Relaxed structures from a DFT study of interstitial H in amorphous In-Ga-Zn oxide (In:Ga:Zn = 1:4:1)

They can include metastable forms and reference structures, such as a clean host or a free molecule. Learned potentials proposed many of the starting structures, and made any amorphous part.

A periodic cell (Ga48In12O102Zn12), relaxed in r2SCAN:
174
Lattice="12.821 0 0 0 12.821 0 0 0 12.821" pbc="T T T"
O 10.825 1.571 0.183
O 6.057 4.942 0.157
O 11.854 11.396 0.276
Ga 4.446 1.308 0.352
Ga 12.649 1.662 0.522
O 10.519 8.913 0.532
In 3.661 11.235 0.494
O 6.237 1.908 0.562
O 8.804 3.738 0.599
O 1.458 4.944 0.628
O 0.368 7.879 0.571
In 4.575 6.347 0.776
O 10.773 6.167 0.868
Zn 7.842 7.255 0.851
O 2.844 7.464 0.925
Ga 6.953 3.575 0.981
O 7.884 9.225 1.168
Ga 7.343 0.537 1.349
O 3.384 2.796 1.298
O 0.715 0.341 1.432
O 1.791 10.545 1.421
Ga 11.639 7.742 1.624
O 3.807 0.172 1.735
Ga 9.615 5.017 1.728
O 6.074 7.402 1.824
Ga 9.515 9.702 1.85
Ga 0.128 11.402 1.828
Zn 9.973 2.166 1.904
O 12.701 3.004 1.918
Ga 1.53 8.765 1.881
Ga 6.306 9.215 2.05
O 4.674 10.02 1.965
Ga 0.546 4.742 2.22
Zn 2.287 1.125 2.432
O 8.241 1.668 2.478
O 8.39 6.184 2.451
O 12.501 9.331 2.462
O 6.486 12.348 2.598
O 6.611 3.861 2.776
O 9.386 11.276 2.765
O 10.368 3.899 2.922
O 4.245 5.577 2.883
O 12.607 6.371 2.856
O 10.947 1.001 3.127
Zn 3.498 3.734 3.073
Zn 6.293 5.733 3.087
O 10.229 8.491 3.16
Ga 12.361 2.091 3.498
Zn 5.045 0.587 3.611
O 1.675 4.389 3.596
O 12.321 11.541 3.647
O 2.091 8.552 3.688
Ga 7.725 11.563 3.702
O 6.704 9.953 3.824
Ga 4.659 10.241 3.79
Ga 7.494 2.623 3.871
O 1.052 1.158 3.991
O 3.592 1.965 3.999
Ga 11.625 9.703 4.116
In 3.316 6.914 4.232
In 8.871 7.134 4.235
Ga 10.408 12.377 4.185
Ga 12.274 6.806 4.614
O 4.579 8.58 4.571
O 4.399 11.796 4.614
O 6.336 1.584 4.778
Ga 10.319 4.173 4.765
O 10.558 6.088 4.836
O 6.759 6.557 4.76
O 8.663 12.576 4.887
O 11.99 3.131 5.001
O 8.585 3.504 5.051
Ga 0.383 12.634 5.091
O 12.531 8.502 5.221
Zn 1.068 4.311 5.415
O 10.564 10.565 5.422
Ga 2.807 1.639 5.636
O 8.431 8.546 5.63
In 1.722 9.671 5.561
O 11.482 0.329 5.708
In 6.381 8.585 5.682
O 2.643 5.805 5.853
O 0.047 5.953 6.229
O 0.358 11.099 6.207
O 5.059 4.244 6.335
Ga 6.189 5.67 6.331
O 1.468 0.646 6.421
Zn 5.658 2.338 6.408
O 2.262 3.22 6.495
Ga 4.576 11.857 6.528
Ga 11.411 2.085 6.602
O 10.439 4.235 6.694
O 4.222 0.996 6.756
O 2.56 8.26 6.769
O 2.867 11.143 6.753
In 8.18 0.365 6.88
O 6.433 12.09 6.888
O 9.654 1.834 7.033
O 7.8 5.256 6.996
O 5.276 9.809 7.018
Ga 11.325 11.555 7.002
Ga 8.696 3.482 7.072
O 5.424 7.16 7.095
In 9.78 9.045 7.064
Ga 3.452 4.512 7.225
Ga 11.266 5.746 7.284
Ga 1.518 6.812 7.277
O 7.196 2.365 7.643
Ga 4.176 8.426 7.65
O 12.557 2.668 7.847
O 9.967 6.98 7.802
O 9.613 11.883 7.766
Ga 1.461 12.142 7.765
O 11.323 9.939 8.108
O 12.376 12.573 8.219
Zn 1.633 2.44 8.302
O 2.558 5.735 8.394
O 8.229 9.591 8.374
Ga 8.585 5.891 8.532
O 0.386 7.797 8.46
In 6.362 10.804 8.611
Zn 4.247 0.948 8.797
O 3.638 3.349 8.782
O 12 5.307 8.874
O 8.779 4.107 9.046
Ga 0.047 9.513 8.991
O 1.41 10.72 9.019
O 4.543 11.816 8.993
O 2.246 0.722 9.159
O 3.827 8.716 9.401
Ga 7.23 2.973 9.475
Ga 12.08 3.596 9.487
Ga 9.26 11.245 9.504
Ga 11.612 0.476 9.702
O 7.612 6.859 9.736
O 7.618 12.095 9.666
O 5.645 1.784 9.9
O 1.074 3.545 9.924
O 11.032 2.174 9.989
Zn 12.514 6.773 9.99
Ga 8.009 8.637 9.972
Ga 2.156 5.01 10.052
In 3.181 10.736 10.088
O 6.132 4.36 10.221
O 6.421 9.465 10.348
Ga 4.534 3.283 10.42
O 10.413 12.204 10.578
O 9.352 9.699 10.715
O 8.031 2.093 10.891
O 1.353 6.435 10.931
Ga 4.919 8.587 10.906
O 12.477 9.842 10.855
O 0.076 0.286 11.017
Ga 1.884 0.951 11.031
O 11 7.413 10.962
In 6.818 0.371 11.216
O 10.941 4.498 11.295
Ga 6.717 5.782 11.279
O 3.397 4.548 11.411
O 3.533 1.943 11.586
In 9.786 2.838 11.553
Ga 10.896 9.15 11.573
O 5.374 7.038 11.703
Ga 0.285 11.41 11.694
O 2.167 11.906 11.691
O 3.872 9.771 11.826
Ga 10.226 6.043 11.885
O 8.374 6.295 12.133
O 1.118 2.266 12.229
O 5.157 12.55 12.327
Zn 10.208 12.494 12.513
Ga 2.447 3.467 12.662
Ga 1.518 6.655 12.71
O 8.289 12.671 12.792
